Relaxed surfaces of CaPd6In6 (Immm)

Miller indices refer to the conventional cell with roughly a = 5.6 Å, b = 9.2 Å, c = 9.9 Å. A slab's termination, or an adsorbate's site, needn't be the most stable one. Unless it was free, the lattice is the bulk crystal's, which may come from another functional.

A (010) slab with H added as an adsorbate (Ca4HIn24Pd24), relaxed in RPBE with the first 26 atoms held:
53
Lattice="5.7442 9.9347 0 -5.7442 9.9347 0 0 0 22.7824" pbc="T T F"
In 0 0 6.215
In 0 9.935 6.215
In -2.872 4.967 6.947
In 2.872 4.967 6.947
Pd 0 4.967 7.156
Pd -4.336 7.516 7.194
Pd -1.409 7.516 7.194
Pd 1.409 7.516 7.194
Pd 4.336 7.516 7.194
Pd -4.336 12.354 7.194
Pd -1.409 12.354 7.194
Pd 1.409 12.354 7.194
Pd 4.336 12.354 7.194
Pd 0 14.902 7.156
Pd -2.872 9.935 7.255
Pd 2.872 9.935 7.255
Ca 0 0 9.388
In 0 3.388 9.388
In 0 6.547 9.388
In -2.872 8.176 9.388
In 2.872 8.176 9.388
Ca 0 9.935 9.388
In -2.872 11.693 9.388
In 2.872 11.693 9.388
In 0 13.322 9.388
In 0 16.482 9.388
In -2.872 4.98 11.232
In -2.872 14.889 11.232
Pd -2.872 9.935 11.575
Pd 2.872 9.935 11.558
Pd 0 4.967 11.73
Pd -4.335 7.514 11.66
Pd -1.409 7.514 11.66
Pd 1.432 7.477 11.655
Pd 4.312 7.477 11.655
Pd -4.335 12.356 11.66
Pd -1.409 12.356 11.66
Pd 1.432 12.392 11.655
Pd 4.312 12.392 11.655
Pd 0 14.902 11.73
In 0.008 9.935 12.593
In 5.736 9.935 12.593
In -0.017 3.217 14.071
In 0.017 6.718 14.071
In -2.872 8.161 14.061
In 2.872 8.387 14.094
In 2.872 11.483 14.094
In -2.872 11.708 14.061
In 0.017 13.152 14.071
In -0.017 16.653 14.071
Ca 2.872 5.047 14.471
Ca 2.872 14.823 14.471
H -2.872 9.935 14.959

A (010) slab with H added as an adsorbate (Ca4HIn24Pd24), relaxed in RPBE with the first 26 atoms held:
53
Lattice="5.7442 9.9347 0 -5.7442 9.9347 0 0 0 22.7824" pbc="T T F"
In 0 0 6.215
In 0 9.935 6.215
In -2.872 4.967 6.947
In 2.872 4.967 6.947
Pd 0 4.967 7.156
Pd -4.336 7.516 7.194
Pd -1.409 7.516 7.194
Pd 1.409 7.516 7.194
Pd 4.336 7.516 7.194
Pd -4.336 12.354 7.194
Pd -1.409 12.354 7.194
Pd 1.409 12.354 7.194
Pd 4.336 12.354 7.194
Pd 0 14.902 7.156
Pd -2.872 9.935 7.255
Pd 2.872 9.935 7.255
Ca 0 0 9.388
In 0 3.388 9.388
In 0 6.547 9.388
In -2.872 8.176 9.388
In 2.872 8.176 9.388
Ca 0 9.935 9.388
In -2.872 11.693 9.388
In 2.872 11.693 9.388
In 0 13.322 9.388
In 0 16.482 9.388
In -2.834 14.902 11.005
In -2.856 4.967 11.066
Pd 1.485 2.585 11.642
Pd 1.485 7.349 11.642
Pd -1.373 7.582 11.637
Pd -2.994 9.949 11.551
Pd 2.75 9.92 11.551
Pd 4.371 12.288 11.637
Pd -4.269 7.398 11.658
Pd 4.36 7.541 11.655
Pd -1.384 12.329 11.655
Pd 1.476 12.471 11.658
Pd -0.053 14.902 11.688
Pd -0.117 4.967 12.034
In 0.004 10.008 12.589
In 0.004 19.796 12.589
H -0.118 4.967 13.795
Ca 2.491 4.967 14.14
In -2.973 8.396 14.096
In 2.963 8.382 14.09
In -2.781 11.487 14.09
In 2.771 11.473 14.096
In -0.019 13.249 14.061
In -0.019 16.555 14.061
In -0.005 2.684 14.183
Ca -2.585 4.967 14.224
In -0.005 7.251 14.183

A (010) slab with S added as an adsorbate (Ca4In24Pd24S), relaxed in RPBE with the first 26 atoms held:
53
Lattice="5.7442 9.9347 0 -5.7442 9.9347 0 0 0 22.7824" pbc="T T F"
In 0 0 6.215
In 0 9.935 6.215
In -2.872 4.967 6.947
In 2.872 4.967 6.947
Pd 0 4.967 7.156
Pd -4.336 7.516 7.194
Pd -1.409 7.516 7.194
Pd 1.409 7.516 7.194
Pd 4.336 7.516 7.194
Pd -4.336 12.354 7.194
Pd -1.409 12.354 7.194
Pd 1.409 12.354 7.194
Pd 4.336 12.354 7.194
Pd 0 14.902 7.156
Pd -2.872 9.935 7.255
Pd 2.872 9.935 7.255
Ca 0 0 9.388
In 0 3.388 9.388
In 0 6.547 9.388
In -2.872 8.176 9.388
In 2.872 8.176 9.388
Ca 0 9.935 9.388
In -2.872 11.693 9.388
In 2.872 11.693 9.388
In 0 13.322 9.388
In 0 16.482 9.388
In -2.867 4.967 11.446
In 2.867 4.967 11.446
Pd -1.437 7.453 11.649
Pd 1.437 7.454 11.649
Pd -2.871 9.935 11.565
Pd 2.873 9.935 11.565
Pd -4.307 12.415 11.649
Pd 4.307 12.417 11.649
Pd -1.424 12.401 11.656
Pd 1.423 12.4 11.656
Pd 0 14.902 11.674
Pd -1.424 17.403 11.656
Pd 1.423 17.404 11.656
Pd 0.001 4.967 11.779
In 0 10.03 12.575
In 0 19.774 12.575
In 0 2.803 14.076
In 0 7.132 14.076
In -2.94 8.375 14.097
In 2.94 8.376 14.097
In -2.804 11.494 14.097
In 2.804 11.494 14.097
In 0 13.26 14.089
In 0 16.544 14.089
Ca -2.599 4.967 14.781
Ca 2.6 4.967 14.781
S 0.001 4.967 15.724

A (010) slab with S added as an adsorbate (Ca4In24Pd24S), relaxed in RPBE with the first 26 atoms held:
53
Lattice="5.7442 9.9347 0 -5.7442 9.9347 0 0 0 22.7824" pbc="T T F"
In 0 0 6.215
In 0 9.935 6.215
In -2.872 4.967 6.947
In 2.872 4.967 6.947
Pd 0 4.967 7.156
Pd -4.336 7.516 7.194
Pd -1.409 7.516 7.194
Pd 1.409 7.516 7.194
Pd 4.336 7.516 7.194
Pd -4.336 12.354 7.194
Pd -1.409 12.354 7.194
Pd 1.409 12.354 7.194
Pd 4.336 12.354 7.194
Pd 0 14.902 7.156
Pd -2.872 9.935 7.255
Pd 2.872 9.935 7.255
Ca 0 0 9.388
In 0 3.388 9.388
In 0 6.547 9.388
In -2.872 8.176 9.388
In 2.872 8.176 9.388
Ca 0 9.935 9.388
In -2.872 11.693 9.388
In 2.872 11.693 9.388
In 0 13.322 9.388
In 0 16.482 9.388
In -2.858 4.964 11.205
In -2.861 14.916 11.447
Pd -4.267 7.423 11.639
Pd -1.356 7.58 11.645
Pd -2.905 9.938 11.561
Pd 2.717 9.93 11.552
Pd -1.387 12.333 11.635
Pd 4.367 12.282 11.637
Pd -4.27 12.434 11.65
Pd -0.031 4.963 11.709
Pd 1.455 7.428 11.726
Pd 4.341 7.547 11.656
Pd 1.47 12.467 11.667
Pd -0.037 14.9 11.728
In -5.651 9.949 12.603
In -0.006 9.947 12.609
In -0.018 3.195 14.04
In -0.212 6.599 14.048
In 0.002 16.674 14.03
In -2.935 8.368 14.103
In 3.073 8.502 14.07
In -2.875 11.498 14.118
In 2.884 11.541 14.081
In -0.043 13.085 14.068
Ca 2.736 14.853 14.455
Ca -2.839 14.876 14.808
S 1.644 7.109 15.757
